Relaxed structures from a DFT study of an O vacancy near the interface of HfO2/SiO2 on Si0.75Ge0.25(001) strained to Si

They can include metastable forms and reference structures, such as a clean host or a free molecule. Learned potentials proposed many of the starting structures, and made any amorphous part.

A periodic cell (Ge22H4Hf33O129Si100, charge +2), relaxed in r2SCAN:
288
Lattice="10.8885 0 0 0 10.8885 0 1.0626 -0.3853 38.1647" pbc="T T T"
O 2.801 2.804 0.144
Si 4.022 3.885 0.203
O 8.275 8.175 0.171
Si 9.456 9.292 0.16
Si 1.56 1.773 0.318
Si 1.977 7.074 0.256
Si 4.038 9.428 0.267
Si 7.186 6.996 0.372
Si 7.482 1.823 0.452
Si 9.12 3.607 0.463
Si 0.221 8.166 1.494
Ge 2.797 0.087 1.567
Si 8.493 0.084 1.634
Si 5.657 2.802 1.607
Si 3.041 5.539 1.644
Ge 5.559 8.21 1.629
Ge 8.279 5.412 1.747
Ge 10.915 2.789 1.779
Si 4.261 1.42 2.934
Si 9.775 6.833 2.949
Ge 1.517 4.255 2.988
Si 1.473 9.559 2.975
Ge 6.982 9.657 2.955
Si 6.873 4.13 3.138
Si 4.292 6.852 3.111
Si 9.716 1.338 3.187
Si 5.574 0.087 4.397
Ge 2.894 2.782 4.384
Si 2.867 8.249 4.391
Ge 8.364 8.205 4.369
Si 0.215 0.001 4.488
Si 8.296 2.765 4.457
Si 0.152 5.55 4.458
Si 5.607 5.519 4.527
Si 1.536 1.422 5.822
Si 6.918 1.424 5.777
Si 4.212 4.163 5.801
Si 9.678 4.156 5.804
Si 1.513 6.907 5.77
Si 6.99 6.885 5.836
Si 4.232 9.608 5.786
Si 9.692 9.574 5.79
Si 2.912 0.103 7.207
Ge 8.303 0.061 7.174
Ge 5.55 2.776 7.2
Si 11.045 2.795 7.192
Ge 2.849 5.534 7.198
Si 8.354 5.539 7.214
Ge 11.017 8.209 7.217
Si 5.607 8.258 7.193
Si 4.212 1.442 8.643
Si 9.676 1.439 8.551
Si 1.476 4.172 8.584
Ge 6.941 4.186 8.578
Si 4.256 6.888 8.561
Si 9.658 6.876 8.646
Ge 1.506 9.643 8.584
Si 6.943 9.609 8.591
Si 5.631 0.103 9.986
Si 10.967 0.086 9.977
Ge 8.303 2.763 10.012
Si 2.847 2.862 9.978
Si 5.562 5.541 9.99
Si 11.033 5.515 10.003
Ge 2.902 8.238 10.002
Si 8.299 8.284 9.999
Si 1.428 1.493 11.238
Si 9.644 4.178 11.341
Si 6.912 6.922 11.307
Si 4.304 9.634 11.322
Si 4.224 4.194 11.399
Si 1.491 6.884 11.373
Si 9.617 9.658 11.428
Si 6.942 1.413 11.459
Ge 2.878 0.181 12.564
Ge 10.917 2.731 12.739
Ge 8.264 5.567 12.722
Si 11.023 8.271 12.727
Si 5.585 2.815 12.798
Si 2.893 5.606 12.77
Ge 5.621 8.27 12.806
Si 8.274 0.093 12.932
Si 1.54 9.703 13.925
Ge 1.493 4.156 13.989
Si 4.226 1.403 14.104
Si 9.672 6.924 14.099
Si 6.881 4.236 14.155
Si 4.16 7.005 14.221
Si 9.572 1.47 14.351
Ge 6.97 9.583 14.418
Si 2.609 2.574 15.317
Si 10.858 5.335 15.322
Si 0.458 0.279 15.403
Si 3.182 8.867 15.378
Si 5.75 5.835 15.51
Si 4.991 10.506 15.452
Si 8.468 3.254 15.597
Si 8.204 7.869 15.702
O 1.525 1.45 15.797
O 9.713 4.284 15.893
O 6.985 6.816 15.959
H 0.755 6.013 16.372
O 3.124 3.324 16.642
O 2.436 8.698 16.841
O 11.148 10.299 16.768
H 5.22 0.055 16.857
O 5.035 5.349 16.881
O 7.645 3.029 16.988
O 8.938 8.075 17.146
Si 1.284 9.456 17.737
O 0.984 3.908 18.088
Si 2.559 3.495 18.157
O 10.095 5.931 18.194
Si 4.529 5.847 18.382
Si 9.848 7.52 18.396
O 11.256 8.322 18.432
Si 7.786 3.128 18.62
O 3.423 4.713 18.794
O 2.05 10.425 18.765
O 2.85 2.098 18.893
O 9.352 3.467 18.877
Si 10.59 4.528 18.875
O 7.362 1.693 19.212
O 6.836 4.313 19.271
Si 2.204 0.861 19.721
O 9.07 7.73 19.804
O 6.833 10.052 20.034
O 0.699 1.373 20.056
O 9.255 0.347 20.414
Si 7.627 0.56 20.365
O 10.963 4.8 20.401
Si 6.608 4.819 20.838
O 3.048 0.52 21.032
Si 10.496 1.038 21.176
O 6.466 6.422 21.159
Hf 6.099 8.625 21.208
O 5.297 4.039 21.419
Si 9.276 7.914 21.405
O 7.957 4.434 21.632
O 3.275 5.66 21.72
O 7.254 1.113 21.812
O 10.33 8.976 21.825
O 4.266 8.095 21.95
Hf 9.955 4.415 22.02
O 10.119 2.381 22.074
O 7.842 8.321 22.128
Si 3.932 4.271 22.248
O 9.502 6.504 22.212
O 1.651 7.739 22.152
O 2.856 3.082 22.261
O 11.17 0.264 22.439
Si 3.064 7.096 22.407
O 5.664 10.008 22.605
Hf 3.194 1.035 22.966
Hf 0.812 9.215 23.236
O 11.435 4.818 23.315
Hf 7.646 6.38 23.294
O 4.992 1.776 23.44
O 2.753 9.918 23.464
Hf 6.598 0.71 23.632
O 1.632 1.818 23.925
O 3.923 4.511 23.909
O 6.524 4.842 23.917
O 5.95 7.382 24.022
Hf 10.498 1.493 24.115
O 8.972 4.709 24.088
O 3.37 7.092 24.085
Hf 4.588 8.979 24.075
O 8.45 1.822 24.194
Hf 1.951 3.787 24.367
O 11.503 7.765 24.707
O 8.684 7.249 24.839
Hf 10.452 5.965 24.871
O 10.737 10.544 24.852
O 6.148 10.02 25.02
Hf 7.547 3.462 25.098
Hf 5.09 5.811 25.078
O 3.682 0.597 25.347
O 11.031 3.047 25.412
O 1.404 5.449 25.643
O 6.502 1.587 25.66
O 5.644 3.99 26.026
O 3.723 8.744 25.989
O 2.756 3.055 26.109
Hf 2.191 7.29 26.065
Hf 4.6 2.212 26.296
O 6.687 6.201 26.462
O 3.791 5.992 26.617
O 8.611 9.648 26.579
O 9.802 5.94 26.743
Hf 8.295 7.474 26.857
Hf 3.04 10.403 26.939
Hf 10.513 10.36 26.898
Hf 6.793 10.519 26.867
O 1.465 0.727 27.044
O 8.011 3.638 27.013
O 1.27 9.05 26.953
O 9.936 1.394 27.131
Hf 0.96 2.663 27.29
O 4.814 0.547 27.6
O 6.5 8.709 27.721
Hf 6.501 4.76 27.96
O 1.922 6.874 28.169
O 9.947 7.87 28.168
O 7.356 0.955 28.327
O 5.033 3.138 28.257
O 10.401 3.848 28.346
Hf 8.889 2.407 28.495
O 2.302 3.721 28.489
Hf 3.277 5.486 28.594
O 8.001 6.043 28.65
Hf 9.935 5.793 28.881
O 2.788 9.605 28.946
O 5.202 6.177 28.976
O 10.615 10.281 28.998
Hf 0.817 8.466 29.079
Hf 5.691 1.572 29.42
O 0.939 1.815 29.517
O 7.288 3.35 29.536
Hf 5.767 8.157 29.523
O 5.443 10.338 29.923
O 3.751 1.378 30.049
O 11.081 6.884 30.246
O 9.284 1.811 30.411
Hf 2.4 2.875 30.353
O 2.967 5.041 30.517
O 7.371 8.074 30.523
Hf 3.556 10.229 30.623
Hf 10.903 0.434 30.712
O 9.536 4.602 30.88
O 4.364 8.314 30.993
O 0.97 9.308 31
O 5.857 2.42 31.398
Hf 7.934 3.182 31.508
O 1.963 0.796 31.761
O 1.075 3.644 31.777
Si 10.589 4.446 32.083
Si 7.719 8.334 32.077
O 3.509 3.306 32.231
O 7.084 4.862 32.219
Hf 11.178 7.807 32.242
O 9.184 7.785 32.349
O 9.902 0.026 32.423
O 2.391 7.15 32.413
O 7.481 9.888 32.439
Hf 2.523 5.123 32.575
Si 4.844 2.535 32.671
O 7.832 1.653 32.774
O 11.238 5.759 32.755
O 3.249 9.776 32.828
O 6.506 7.531 32.912
Si 8.424 0.185 33.05
Si 2.778 0.412 33.134
O 4.279 1.074 33.115
O 4.73 5.876 33.085
Hf 4.072 7.885 33.072
O 9.783 3.531 33.2
Si 6.378 5.873 33.224
O 5.445 3.285 34.001
O 11.213 8.662 34.057
O 1.949 0.712 34.465
O 2.433 5.138 34.56
O 7.189 5.777 34.649
O 8.256 0.012 34.686
Si 9.986 3.385 34.845
O 3.433 7.557 34.956
O 11.507 2.831 35.218
O 8.799 2.461 35.414
O 9.644 4.859 35.419
O 9.268 7.421 35.4
O 3.487 2.498 35.517
Si 5.11 2.76 35.511
Si 10.769 8.091 35.478
Si 1.956 1.91 35.558
Si 8.497 6.009 35.582
Si 2.445 6.403 35.554
Si 7.805 1.199 35.675
O 6.195 1.539 35.681
O 11.836 6.948 35.896
O 10.799 9.181 36.741
O 5.428 3.763 36.779
O 1.839 1.248 37.051
O 2.858 5.847 37.053
O 7.881 5.958 37.103
O 8.116 0.745 37.204
H 5.748 9.632 37.234
H 10.719 3.689 37.338
O 3.986 7.944 37.984

A periodic cell (Ge22H4Hf33O129Si100), relaxed in r2SCAN:
288
Lattice="10.8885 0 0 0 10.8885 0 1.0626 -0.3853 38.1647" pbc="T T T"
O 2.81 2.802 0.108
O 8.277 8.175 0.132
Si 4.031 3.882 0.241
Si 9.462 9.29 0.194
Si 1.982 7.081 0.303
Si 4.039 9.423 0.301
Si 1.574 1.771 0.354
Si 7.189 7.003 0.408
Si 7.489 1.826 0.497
Si 9.121 3.607 0.501
Si 0.221 8.166 1.512
Ge 2.805 0.091 1.575
Si 8.504 0.081 1.648
Si 5.659 2.801 1.625
Ge 5.566 8.21 1.638
Si 3.055 5.54 1.657
Ge 10.931 2.79 1.784
Ge 8.283 5.426 1.757
Si 4.267 1.42 2.967
Ge 1.528 4.258 3.018
Si 9.779 6.837 2.988
Si 1.484 9.563 2.994
Ge 6.992 9.657 2.982
Si 4.306 6.853 3.133
Si 9.733 1.339 3.201
Si 6.884 4.135 3.154
Si 5.588 0.09 4.399
Ge 2.903 2.789 4.386
Ge 8.372 8.212 4.375
Si 2.881 8.252 4.396
Si 0.227 0.006 4.498
Si 8.311 2.767 4.458
Si 5.621 5.523 4.539
Si 0.174 5.56 4.463
Si 1.552 1.427 5.836
Si 6.933 1.43 5.789
Si 4.222 4.167 5.817
Si 9.696 4.16 5.813
Si 1.53 6.917 5.789
Si 4.248 9.61 5.799
Si 9.704 9.58 5.808
Si 7.005 6.89 5.855
Si 2.93 0.109 7.206
Ge 8.321 0.075 7.17
Ge 5.566 2.782 7.191
Si 11.06 2.8 7.194
Ge 2.87 5.549 7.195
Si 8.373 5.543 7.214
Ge 11.034 8.216 7.212
Si 5.621 8.263 7.199
Si 4.234 1.449 8.644
Si 9.693 1.448 8.568
Si 1.496 4.186 8.584
Ge 6.957 4.191 8.584
Si 4.274 6.895 8.581
Ge 1.526 9.646 8.592
Si 6.964 9.62 8.595
Si 9.679 6.882 8.651
Si 5.652 0.113 9.979
Si 10.99 0.09 9.964
Ge 8.32 2.779 10.002
Si 2.873 2.877 9.962
Si 11.051 5.525 9.999
Si 5.589 5.55 9.984
Ge 2.922 8.25 10.002
Si 8.319 8.29 9.99
Si 1.455 1.505 11.221
Si 9.655 4.199 11.348
Si 6.94 6.931 11.318
Si 4.33 9.65 11.329
Si 4.252 4.204 11.397
Si 1.511 6.891 11.379
Si 9.642 9.659 11.423
Si 6.962 1.425 11.459
Ge 2.913 0.212 12.529
Ge 10.938 2.743 12.689
Ge 8.294 5.594 12.727
Si 11.043 8.279 12.727
Si 5.611 2.83 12.796
Si 2.921 5.614 12.759
Ge 5.648 8.282 12.794
Si 8.295 0.094 12.914
Si 1.573 9.731 13.89
Ge 1.514 4.15 13.963
Si 4.248 1.419 14.103
Si 9.701 6.946 14.141
Si 6.911 4.251 14.169
Si 4.195 7.009 14.219
Si 9.607 1.478 14.308
Ge 7.005 9.588 14.431
Si 2.619 2.576 15.289
Si 10.889 5.324 15.302
Si 3.215 8.887 15.325
Si 0.477 0.297 15.351
Si 5.015 10.51 15.427
Si 8.522 3.238 15.549
Si 5.781 5.849 15.512
Si 8.227 7.886 15.745
O 1.548 1.449 15.821
O 9.755 4.271 15.911
O 7.009 6.828 15.997
H 0.795 5.968 16.374
O 3.105 3.374 16.614
O 11.113 10.301 16.716
H 5.21 0.051 16.843
O 2.444 8.748 16.791
O 5.073 5.372 16.909
O 7.741 2.943 16.967
O 8.913 8.071 17.245
Si 1.274 9.474 17.657
Si 2.58 3.529 18.132
O 0.99 3.892 18.143
Si 4.196 6.078 18.126
O 10.099 5.916 18.209
Si 9.898 7.511 18.423
O 11.298 8.319 18.393
Si 7.828 3.047 18.583
O 1.994 10.469 18.707
O 3.41 4.77 18.77
O 2.898 2.129 18.863
Si 10.591 4.521 18.888
O 9.366 3.44 18.955
O 7.417 1.606 19.181
O 6.857 4.188 19.237
Si 2.203 0.894 19.638
O 9.294 7.683 19.934
O 0.731 1.467 20.045
O 6.924 9.968 20.006
Si 7.695 0.487 20.33
O 9.329 0.305 20.378
O 10.921 4.839 20.431
O 6.101 6.55 20.364
Si 6.507 4.997 20.608
O 3.055 0.497 20.937
Hf 6.03 8.522 21.03
Si 10.522 1.073 21.135
O 5.289 4.235 21.406
Si 9.278 7.834 21.535
O 7.839 4.962 21.581
O 3.115 5.691 21.712
O 7.318 1.039 21.784
O 4.217 8.087 21.927
O 10.045 2.39 22.04
Hf 9.875 4.442 21.997
O 7.682 7.914 21.997
O 1.565 7.844 22.105
O 2.878 3.092 22.174
Si 3.883 4.337 22.184
O 10.004 9.063 22.186
O 11.242 0.301 22.38
Si 2.963 7.143 22.377
O 9.663 6.525 22.466
O 5.769 9.874 22.576
Hf 3.142 1.042 22.838
O 4.965 1.634 23.303
O 11.373 4.718 23.294
Hf 0.764 9.276 23.274
Hf 7.646 6.316 23.428
O 2.77 9.955 23.459
Hf 6.589 0.637 23.575
O 1.631 1.851 23.886
O 3.894 4.527 23.861
O 6.494 4.762 23.962
O 3.288 7.122 24.046
O 5.901 7.296 24.026
Hf 4.585 8.95 24.012
Hf 10.492 1.532 24.089
O 8.934 4.664 24.117
O 8.434 1.784 24.208
Hf 1.95 3.791 24.36
O 11.486 7.798 24.716
Hf 10.445 5.983 24.82
O 8.668 7.262 24.887
O 10.753 10.601 24.858
O 6.11 9.996 25.02
Hf 7.508 3.401 25.134
Hf 5.051 5.762 25.099
O 3.654 0.645 25.431
O 11.026 3.016 25.425
O 6.426 1.582 25.62
O 1.389 5.466 25.575
O 3.701 8.745 25.96
O 2.738 3.083 26.116
O 5.603 3.98 26.083
Hf 2.17 7.308 26.056
Hf 4.566 2.204 26.377
O 6.679 6.184 26.473
O 3.754 5.998 26.616
O 8.605 9.653 26.588
O 9.823 5.951 26.725
Hf 8.293 7.464 26.895
Hf 3.043 10.391 26.949
Hf 10.507 10.372 26.916
Hf 6.773 10.511 26.861
O 7.987 3.615 27.036
O 1.256 9.053 26.964
O 1.463 0.721 27.09
O 9.933 1.394 27.164
Hf 0.953 2.653 27.305
O 4.824 0.519 27.645
O 6.488 8.716 27.738
Hf 6.495 4.754 27.991
O 1.887 6.858 28.16
O 9.934 7.868 28.19
O 7.346 0.959 28.319
O 5.028 3.128 28.32
O 10.398 3.845 28.347
Hf 8.883 2.404 28.526
O 2.301 3.715 28.499
Hf 3.257 5.49 28.611
O 8.012 6.031 28.652
Hf 9.954 5.79 28.882
O 5.189 6.18 28.976
O 2.792 9.58 28.962
O 10.611 10.277 29.011
Hf 0.814 8.464 29.095
Hf 5.696 1.55 29.465
O 0.936 1.82 29.543
Hf 5.747 8.166 29.546
O 7.296 3.354 29.563
O 5.441 10.334 29.97
O 3.744 1.365 30.062
O 11.089 6.878 30.249
O 9.284 1.799 30.427
Hf 2.404 2.876 30.372
O 2.954 5.046 30.524
O 7.354 8.064 30.535
Hf 10.905 0.43 30.736
Hf 3.537 10.221 30.651
O 9.549 4.597 30.882
O 4.349 8.307 31.007
O 0.975 9.305 31.012
O 5.858 2.419 31.42
Hf 7.941 3.187 31.543
O 1.961 0.788 31.776
O 1.081 3.638 31.797
Si 10.593 4.442 32.097
Si 7.719 8.325 32.09
O 3.519 3.311 32.235
O 7.081 4.868 32.228
O 9.188 7.775 32.334
Hf 11.184 7.807 32.276
O 9.904 0.023 32.439
O 2.393 7.148 32.432
O 7.492 9.88 32.446
Hf 2.527 5.121 32.611
Si 4.847 2.536 32.699
O 7.832 1.639 32.771
O 11.242 5.756 32.763
O 3.244 9.773 32.843
O 6.507 7.529 32.928
Si 8.425 0.178 33.076
O 4.277 1.069 33.112
O 4.732 5.876 33.097
Hf 4.069 7.882 33.113
Si 2.775 0.412 33.159
O 9.774 3.531 33.203
Si 6.381 5.87 33.251
O 5.448 3.286 34.019
O 11.196 8.667 34.068
O 1.945 0.711 34.481
O 2.442 5.145 34.577
O 8.249 0.011 34.702
O 7.19 5.773 34.664
Si 9.986 3.384 34.865
O 3.427 7.554 34.968
O 11.51 2.829 35.207
O 8.79 2.456 35.395
O 9.641 4.863 35.412
O 9.261 7.422 35.386
O 3.486 2.501 35.497
Si 5.112 2.763 35.546
Si 10.757 8.098 35.507
Si 1.958 1.908 35.589
Si 8.495 6.012 35.616
Si 2.44 6.401 35.596
Si 7.803 1.197 35.71
O 6.192 1.532 35.677
O 11.822 6.938 35.872
O 5.437 3.766 36.794
O 10.809 9.18 36.754
O 1.849 1.246 37.065
O 2.846 5.858 37.079
O 7.883 5.96 37.121
O 8.128 0.76 37.223
H 10.687 3.656 37.349
H 5.748 9.623 37.261
O 3.984 7.945 37.981

A periodic cell (Ge22H4Hf33O129Si100), relaxed in r2SCAN:
288
Lattice="10.8885 0 0 0 10.8885 0 1.0626 -0.3853 38.1647" pbc="T T T"
O 2.84 2.76 0.083
O 8.308 8.132 0.132
Si 4.045 3.858 0.228
Si 9.473 9.267 0.206
Si 1.59 1.745 0.328
Si 1.995 7.053 0.294
Si 4.069 9.383 0.286
Si 7.202 6.977 0.405
Si 7.499 1.797 0.488
Si 9.14 3.565 0.489
Ge 2.822 0.051 1.543
Si 0.241 8.132 1.502
Si 8.508 0.046 1.639
Si 5.673 2.767 1.611
Si 3.064 5.5 1.642
Ge 5.584 8.173 1.637
Ge 8.299 5.383 1.734
Ge 0.062 2.745 1.77
Si 4.29 1.367 2.94
Ge 1.553 4.202 3.001
Si 9.805 6.782 2.964
Si 1.516 9.514 2.973
Ge 7.016 9.606 2.975
Si 6.913 4.084 3.135
Si 4.33 6.796 3.116
Si 9.76 1.285 3.181
Si 5.607 0.032 4.378
Ge 2.928 2.726 4.361
Si 8.338 2.706 4.433
Si 0.196 5.498 4.438
Ge 8.399 8.15 4.351
Si 2.906 8.191 4.375
Si 5.647 5.46 4.518
Si 0.253 10.832 4.473
Si 1.585 1.355 5.807
Si 6.967 1.359 5.76
Si 4.256 4.091 5.789
Si 9.729 4.087 5.784
Si 1.56 6.843 5.761
Si 7.038 6.818 5.827
Si 4.28 9.538 5.774
Si 9.737 9.507 5.78
Ge 8.351 -0.006 7.137
Si 2.96 0.029 7.174
Si 0.204 2.72 7.161
Ge 5.599 2.699 7.159
Ge 2.905 5.469 7.161
Si 8.405 5.462 7.179
Ge 11.063 8.134 7.18
Si 5.653 8.181 7.167
Si 9.733 1.355 8.528
Si 1.545 4.089 8.545
Ge 6.991 4.106 8.544
Si 4.311 6.807 8.548
Si 4.281 1.35 8.608
Si 9.719 6.785 8.614
Si 7.004 9.525 8.56
Ge 1.564 9.553 8.552
Si 5.683 -0.004 9.948
Si 11.03 -0.012 9.921
Ge 8.351 2.681 9.948
Si 2.926 2.774 9.919
Si 11.108 5.428 9.95
Si 5.623 5.454 9.947
Si 8.354 8.183 9.948
Ge 2.958 8.159 9.964
Si 1.53 1.377 11.166
Si 9.715 4.085 11.269
Si 1.565 6.788 11.34
Si 6.972 6.828 11.281
Si 4.365 9.53 11.317
Si 7 1.315 11.396
Si 4.295 4.099 11.361
Si 9.691 9.535 11.37
Ge 2.953 0.088 12.53
Ge 11.009 2.621 12.588
Ge 8.367 5.484 12.634
Si 5.652 2.704 12.741
Si 2.972 5.512 12.729
Si 11.099 8.166 12.69
Si 8.328 -0.038 12.826
Ge 5.661 8.139 12.788
Ge 1.539 4.046 13.885
Si 1.643 9.571 13.9
Si 7.025 4.101 14.044
Si 4.287 1.321 14.092
Si 9.743 6.829 14.076
Si 9.721 1.297 14.158
Si 4.235 6.844 14.264
Ge 7.022 9.494 14.36
Si 2.629 2.493 15.234
Si 10.906 5.188 15.242
Si 0.542 0.153 15.332
Si 8.641 3.003 15.356
Si 5.912 5.649 15.429
Si 3.259 8.742 15.384
Si 5.049 10.399 15.414
Si 8.248 7.804 15.625
O 1.572 1.354 15.748
O 9.794 4.093 15.824
O 7.063 6.716 15.894
H 0.798 5.797 16.34
O 3.044 3.314 16.569
O 7.894 2.428 16.698
O 11.198 10.235 16.747
H 5.289 -0.06 16.823
O 5.404 5.011 16.834
O 2.483 8.641 16.86
O 8.909 8.044 17.114
Si 1.277 9.342 17.717
Si 2.664 3.334 18.138
Si 7.675 2.931 18.238
O 10.063 5.883 18.152
O 1.136 3.965 18.302
Si 5.59 4.341 18.294
Si 9.792 7.466 18.357
O 11.22 8.22 18.393
O 2.679 1.829 18.704
O 9.194 3.487 18.666
O 4.028 4.008 18.774
Si 10.524 4.465 18.818
O 1.944 10.22 18.9
O 7.268 1.664 19.166
O 6.098 5.423 19.409
Si 2.06 0.737 19.701
O 8.992 7.71 19.777
O 0.57 1.288 20.066
O 6.633 10.145 20.138
Si 7.47 0.643 20.402
O 10.729 4.739 20.388
O 9.079 0.375 20.514
Si 6.406 5.18 20.979
O 2.928 0.585 21.051
Si 10.355 1.069 21.2
O 7.837 4.539 21.336
Si 9.198 8.001 21.363
Hf 5.993 8.84 21.455
O 5.28 4.173 21.607
O 6.368 6.681 21.617
O 10.367 8.976 21.689
O 7.059 1.254 21.831
O 3.25 5.777 21.814
Hf 9.739 4.486 22.007
O 4.145 8.256 22.037
O 10.028 2.447 22.067
O 9.336 6.609 22.245
O 7.852 8.586 22.183
O 2.849 3.16 22.335
O 1.544 7.717 22.292
Si 3.884 4.387 22.356
O 10.96 0.285 22.49
Si 3.008 7.205 22.518
O 5.386 10.3 22.736
Hf 3.147 1.052 22.959
O 11.304 4.848 23.314
Hf 0.675 9.249 23.26
O 2.561 9.973 23.444
Hf 7.576 6.649 23.466
Hf 6.569 0.867 23.711
O 4.899 1.983 23.759
O 1.569 1.822 23.874
O 3.829 4.627 24.011
O 6.467 5.031 23.975
Hf 10.418 1.547 24.118
O 8.861 4.877 24.117
O 8.397 1.995 24.173
O 3.336 7.228 24.195
O 5.874 7.63 24.178
Hf 1.84 3.837 24.336
Hf 4.427 9.206 24.274
O 11.452 7.844 24.802
Hf 10.42 6.052 24.894
O 8.707 7.459 24.939
O 10.629 10.609 24.891
Hf 5.036 5.945 25.139
O 6.204 10.156 25.056
O 3.702 0.354 25.208
Hf 7.498 3.625 25.167
O 10.994 3.085 25.414
O 1.369 5.494 25.634
O 6.575 1.682 25.718
Hf 4.539 2.213 25.893
O 2.709 3.017 26.054
O 5.581 4.028 26.08
Hf 2.146 7.33 26.159
O 3.708 8.784 26.178
O 6.685 6.285 26.485
O 3.751 6.039 26.66
O 8.59 9.776 26.678
O 9.777 6.01 26.767
Hf 6.804 -0.24 26.921
Hf 8.284 7.595 26.939
Hf 10.51 10.427 26.943
O 1.444 0.784 27.004
O 1.268 9.126 27.021
O 7.987 3.767 27.061
Hf 3.008 10.481 27.055
O 9.913 1.461 27.186
Hf 0.926 2.722 27.312
O 4.684 0.883 27.509
O 6.484 8.818 27.717
Hf 6.496 4.919 28.045
O 1.934 6.913 28.224
O 9.959 7.954 28.181
O 7.259 1.134 28.354
O 10.378 3.922 28.357
Hf 8.865 2.502 28.532
O 2.231 3.796 28.471
O 4.896 3.657 28.593
Hf 3.361 5.481 28.642
O 8.009 6.177 28.705
Hf 9.94 5.862 28.908
O 5.21 6.386 29.004
O 2.76 9.726 29.017
O 10.611 10.342 29.028
Hf 0.821 8.517 29.132
Hf 5.59 1.88 29.363
O 0.914 1.874 29.501
Hf 5.753 8.326 29.546
O 7.287 3.474 29.559
O 5.399 10.483 29.817
O 3.718 1.508 30.05
O 11.058 6.941 30.269
O 9.268 1.887 30.427
Hf 2.349 2.973 30.352
O 2.898 5.114 30.531
O 7.369 8.199 30.524
Hf 10.89 0.495 30.738
Hf 3.594 10.362 30.672
O 9.525 4.67 30.892
O 4.388 8.468 31.043
O 0.909 9.364 31.041
O 5.84 2.507 31.394
Hf 7.918 3.246 31.549
O 1.936 0.858 31.754
O 1.044 3.692 31.803
Si 10.565 4.505 32.109
Si 7.698 8.405 32.092
O 3.491 3.382 32.224
O 7.061 4.931 32.225
Hf 11.152 7.871 32.296
O 9.869 0.093 32.427
O 2.38 7.214 32.414
O 9.159 7.845 32.359
O 7.449 9.954 32.459
Hf 2.502 5.185 32.609
Si 4.82 2.602 32.669
O 7.795 1.706 32.782
O 11.221 5.815 32.776
O 6.487 7.593 32.911
O 3.2 9.838 32.853
O 4.25 1.118 33.038
Si 8.396 0.245 33.071
Si 2.737 0.476 33.142
O 4.711 5.944 33.09
Hf 4.04 7.951 33.115
O 9.745 3.584 33.208
Si 6.36 5.938 33.24
O 5.428 3.319 34.004
O 11.184 8.718 34.091
O 1.911 0.778 34.46
O 2.427 5.183 34.571
O 8.251 0.057 34.694
O 7.17 5.835 34.654
Si 9.965 3.429 34.87
O 3.403 7.597 34.972
O 11.494 2.881 35.208
O 8.775 2.498 35.409
O 9.623 4.907 35.413
O 9.245 7.462 35.395
O 3.474 2.538 35.481
Si 5.102 2.791 35.529
Si 10.745 8.128 35.52
Si 1.942 1.958 35.583
Si 8.474 6.053 35.611
Si 2.426 6.432 35.596
Si 7.793 1.23 35.706
O 6.181 1.557 35.659
O 11.807 6.962 35.876
O 5.437 3.779 36.786
O 10.807 9.198 36.773
O 1.846 1.265 37.044
O 2.835 5.854 37.064
O 7.861 5.973 37.113
O 8.115 0.761 37.209
H 5.788 9.571 37.246
H 10.703 3.614 37.336
O 4.018 7.9 37.972
